Relaxed surfaces of LiSc3Te4 (I4/mmm)

Miller indices refer to the conventional cell with roughly a = 5.9 Å, c = 11.8 Å. A slab's termination, or an adsorbate's site, needn't be the most stable one. Unless it was free, the lattice is the bulk crystal's, which may come from another functional.

A (001) slab (3 Li, 9 Sc and 12 Te atoms), relaxed in r2SCAN+rVV10 with the first 8 atoms held:
24
Lattice="5.8507 0 0 0 5.8507 0 0 0 29.5871" pbc="T T F"
Sc 2.925 0 13.34
Sc 0 2.925 13.34
Te 2.925 2.925 13.315
Te 0 0 13.365
Li 0 0 16.272
Te 2.925 0 16.272
Te 0 2.925 16.272
Sc 2.925 2.925 16.272
Te 2.925 2.925 7.136
Te 0 0 7.189
Sc 2.925 0 7.7
Sc 0 2.925 7.7
Li 2.925 2.925 10.053
Sc 0 0 10.202
Te 2.925 0 10.464
Te 0 2.925 10.464
Te 0 0 19.063
Te 2.925 2.925 19.218
Sc 2.925 0 19.296
Sc 0 2.925 19.296
Sc 0 0 21.879
Te 2.925 0 22.221
Te 0 2.925 22.221
Li 2.925 2.925 22.15

A (301) slab (12 Li, 36 Sc and 48 Te atoms), relaxed in r2SCAN+rVV10 with the first 36 atoms held:
96
Lattice="5.8507 0 0 0 35.6722 0 0 0 26.4429" pbc="T T F"
Te 0 5.306 11.298
Li 2.925 5.306 11.298
Li 0 23.142 11.298
Te 2.925 23.142 11.298
Sc 0 8.198 11.779
Te 2.925 8.174 11.775
Te 0 26.01 11.775
Sc 2.925 26.034 11.779
Te 0 11.091 12.26
Sc 2.925 11.091 12.26
Sc 0 28.927 12.26
Te 2.925 28.927 12.26
Sc 0 13.984 12.741
Te 2.925 14.008 12.745
Te 0 31.844 12.745
Sc 2.925 31.82 12.741
Te 0 16.876 13.221
Li 2.925 16.876 13.221
Li 0 34.713 13.221
Te 2.925 34.713 13.221
Te 0 1.909 13.698
Sc 2.925 1.933 13.702
Te 2.925 19.745 13.698
Sc 0 19.769 13.702
Sc 0 4.826 14.183
Te 2.925 4.826 14.183
Te 0 22.662 14.183
Sc 2.925 22.662 14.183
Te 0 7.743 14.668
Sc 2.925 7.719 14.664
Sc 0 25.555 14.664
Te 2.925 25.579 14.668
Li 0 10.611 15.145
Te 2.925 10.611 15.145
Te 0 28.447 15.145
Li 2.925 28.447 15.145
Te 2.925 0.162 7.358
Li 0 0.288 7.587
Te 2.925 20.769 7.74
Te 0 3.079 7.77
Te 2.925 5.898 8.14
Te 0 23.888 8.124
Sc 2.925 2.887 8.159
Sc 0 21.118 8.191
Sc 0 5.842 8.622
Sc 2.925 23.564 8.575
Te 0 8.726 8.728
Te 2.925 26.524 8.747
Sc 2.925 8.725 9.094
Sc 0 26.646 9.112
Te 2.925 11.598 9.287
Te 0 29.475 9.283
Li 0 11.558 9.485
Li 2.925 29.372 9.47
Te 0 14.489 9.699
Te 2.925 32.318 9.749
Sc 2.925 14.398 10.035
Sc 0 32.245 10.041
Te 2.925 17.331 10.076
Sc 2.925 35.219 10.172
Te 0 35.174 10.309
Sc 0 17.267 10.48
Sc 2.925 20.234 10.734
Sc 0 2.427 10.77
Te 0 20.222 10.822
Te 2.925 2.44 10.886
Te 0 13.477 15.557
Te 2.925 31.367 15.621
Sc 2.925 13.489 15.673
Sc 0 31.355 15.709
Sc 2.925 34.322 15.963
Te 2.925 16.415 16.133
Sc 0 16.37 16.271
Sc 0 1.519 16.408
Sc 2.925 19.344 16.402
Te 0 34.258 16.367
Te 2.925 1.428 16.744
Te 0 19.271 16.694
Li 2.925 4.359 16.958
Li 0 22.217 16.973
Te 0 4.319 17.156
Te 2.925 22.115 17.16
Sc 0 7.192 17.349
Sc 2.925 24.943 17.331
Te 2.925 7.191 17.715
Te 0 25.065 17.696
Sc 2.925 10.075 17.821
Sc 0 28.025 17.868
Te 0 10.019 18.303
Sc 0 13.03 18.284
Te 2.925 27.701 18.319
Sc 2.925 30.471 18.252
Te 2.925 12.838 18.673
Te 0 30.82 18.703
Li 2.925 15.629 18.856
Te 0 15.755 19.085

A (301) slab (6 Li, 18 Sc and 24 Te atoms), relaxed in r2SCAN+rVV10 with the first 20 atoms held:
48
Lattice="5.8507 0 0 -2.9253 17.8361 0 0 0 25.9661" pbc="T T F"
Sc 0 2.413 10.817
Te 2.925 2.438 10.821
Te 0 5.306 11.298
Li 2.925 5.306 11.298
Sc 0 8.198 11.779
Te 2.925 8.174 11.775
Te 0 11.091 12.26
Sc 2.925 11.091 12.26
Sc 0 13.984 12.741
Te 2.925 14.008 12.745
Te 0 16.876 13.221
Li 2.925 16.876 13.221
Te 0 1.909 13.698
Sc 2.925 1.933 13.702
Sc 0 4.826 14.183
Te 2.925 4.826 14.183
Te 0 7.743 14.668
Sc 2.925 7.719 14.664
Li 0 10.611 15.145
Te 2.925 10.611 15.145
Te 2.926 0.147 7.338
Li 0 0.278 7.584
Te 0 3.071 7.772
Sc 2.926 2.882 8.102
Te 2.926 5.89 8.13
Sc 0.001 5.838 8.618
Te 0 8.72 8.729
Sc 2.925 8.708 9.088
Te 2.925 11.579 9.283
Li 0 11.565 9.477
Te -0.001 14.474 9.742
Sc 2.924 14.356 10.033
Sc 0.001 17.374 10.153
Te 2.926 17.315 10.303
Te 0.001 13.523 15.618
Sc 2.926 13.51 15.708
Sc 0.001 16.476 15.963
Sc 0 1.474 16.399
Te 2.926 16.399 16.367
Te 2.926 1.421 16.731
Li 2.925 4.391 16.968
Te 0 4.262 17.156
Sc 0.001 7.092 17.326
Te 2.926 7.223 17.696
Sc 2.925 10.185 17.868
Sc -0.001 12.624 18.249
Te 0 9.853 18.317
Te 2.925 12.976 18.705

A (101) slab (3 Li, 9 Sc and 12 Te atoms), relaxed in r2SCAN+rVV10 with the first 8 atoms held:
24
Lattice="5.8507 0 0 -2.9253 6.5539 0 0 0 29.3089" pbc="T T F"
Te 0 3.942 12.686
Li 2.925 3.942 12.686
Sc 2.925 0.013 13.994
Te 2.925 6.544 13.983
Sc 0 2.637 15.303
Te 2.925 2.637 15.303
Te 0 5.283 16.623
Sc 2.925 5.261 16.612
Te 2.925 0.098 7.388
Li 0 0.132 7.62
Te 0 2.707 8.669
Sc 2.925 2.465 8.942
Sc 0 5.31 9.935
Te 2.925 5.219 10.046
Sc 0 1.343 11.32
Te 2.925 1.301 11.453
Te 0 1.336 17.845
Li 2.925 1.303 18.014
Te 2.925 4.022 19.228
Sc 0 3.814 19.328
Sc 0 0.254 20.41
Te 0 6.399 20.67
Sc 2.925 2.449 21.51
Te 0 2.61 22.078

A (101) slab (6 Li, 18 Sc and 24 Te atoms), relaxed in r2SCAN+rVV10 with the first 20 atoms held:
48
Lattice="5.8507 0 0 0 13.1079 0 0 0 30.6066" pbc="T T F"
Te 0 3.942 12.686
Li 2.925 3.942 12.686
Li 0 10.496 12.686
Te 2.925 10.496 12.686
Sc 2.925 0.013 13.994
Te 2.925 6.544 13.983
Sc 0 6.567 13.994
Te 0 13.098 13.983
Sc 0 2.637 15.303
Te 2.925 2.637 15.303
Te 0 9.191 15.303
Sc 2.925 9.191 15.303
Te 0 5.283 16.623
Sc 2.925 5.261 16.612
Sc 0 11.815 16.612
Te 2.925 11.837 16.623
Te 0 1.331 17.921
Li 2.925 1.331 17.921
Li 0 7.885 17.921
Te 2.925 7.885 17.921
Te 2.925 0.122 7.37
Li 0 0.195 7.613
Te 0 2.798 8.597
Te 2.925 9.164 8.581
Sc 2.925 2.502 8.932
Sc 0 9.325 9.079
Te 2.925 5.292 9.867
Sc 2.925 11.8 9.874
Te 0 11.889 10.094
Sc 0 5.164 10.214
Sc 0 1.42 11.289
Sc 2.925 7.893 11.262
Te 2.925 1.289 11.428
Te 0 7.854 11.414
Te 2.925 3.973 19.193
Te 0 10.538 19.179
Sc 0 3.935 19.345
Sc 2.925 10.408 19.318
Sc 2.925 6.664 20.393
Te 2.925 13.046 20.513
Sc 0 0.027 20.732
Te 0 6.536 20.74
Sc 2.925 2.502 21.527
Sc 0 9.326 21.675
Te 0 2.664 22.026
Te 2.925 9.03 22.01
Li 2.925 11.632 22.993
Te 0 11.706 23.236

A (103) slab (4 Li, 12 Sc and 16 Te atoms), relaxed in r2SCAN+rVV10 with the first 12 atoms held:
32
Lattice="5.8507 0 0 -2.9253 10.5553 0 0 0 28.7159" pbc="T T F"
Te 0 8.133 12.305
Sc 2.925 8.147 12.326
Li 0 1.653 13.139
Te 2.925 1.653 13.139
Sc 0 5.714 13.952
Te 2.925 5.728 13.972
Sc 0 9.776 14.764
Te 2.925 9.776 14.764
Te 0 3.268 15.556
Sc 2.925 3.282 15.577
Te 0 7.344 16.39
Li 2.925 7.344 16.39
Te 0 4.596 7.236
Sc 2.925 4.633 7.925
Te 2.925 2.065 8.907
Sc 0 2.534 9.283
Li 0 6.084 9.619
Te 2.925 6.567 9.869
Te 2.925 10.465 10.537
Sc 2.925 0.077 10.915
Sc 2.925 3.987 11.31
Te 0 4.079 11.593
Te 2.925 0.92 17.178
Sc 0 0.849 17.29
Sc 0 4.842 17.845
Te 2.925 4.91 18.05
Sc 0 9.186 18.733
Te 2.925 8.793 18.806
Li 2.925 2.387 19.688
Te 0 2.66 19.706
Sc 0 0.146 20.784
Te 0 10.448 21.345

A (105) slab (5 Li, 15 Sc and 20 Te atoms), relaxed in r2SCAN+rVV10 with the first 19 atoms held:
40
Lattice="5.8507 0 0 -2.9253 15.7587 0 0 0 27.4202" pbc="T T F"
Sc 0 0.559 11.26
Te 0 7.081 11.805
Sc 2.925 7.081 11.805
Sc 0 13.602 12.349
Te 2.925 13.612 12.372
Li 0 4.365 12.894
Te 2.925 4.365 12.894
Te 0 10.878 13.415
Sc 2.925 10.887 13.438
Te 0 1.65 13.982
Sc 2.925 1.65 13.982
Sc 0 8.172 14.527
Te 2.925 8.181 14.55
Te 0 14.694 15.071
Li 2.925 14.694 15.071
Te 0 5.447 15.592
Sc 2.925 5.457 15.615
Sc 0 11.978 16.16
Te 2.925 11.978 16.16
Te 2.925 2.327 7.431
Sc 0 1.943 7.921
Te 2.925 15.037 8.507
Li 0 15.296 8.53
Te 0 12.482 9.575
Sc 2.925 12.459 9.847
Te 0 3.42 10.235
Sc 2.925 3.06 10.251
Te 2.925 9.719 10.646
Li 0 9.802 10.712
Te 2.925 0.486 11.28
Sc 0 2.703 16.514
Te 2.925 2.919 16.946
Te 0 9.202 17.277
Sc 2.925 0.128 17.543
Li 2.925 9.62 17.652
Te 0 0.253 18.093
Sc 2.925 13.102 18.684
Te 0 13.442 18.987
Sc 0 10.758 19.545
Te 2.925 10.664 20.255
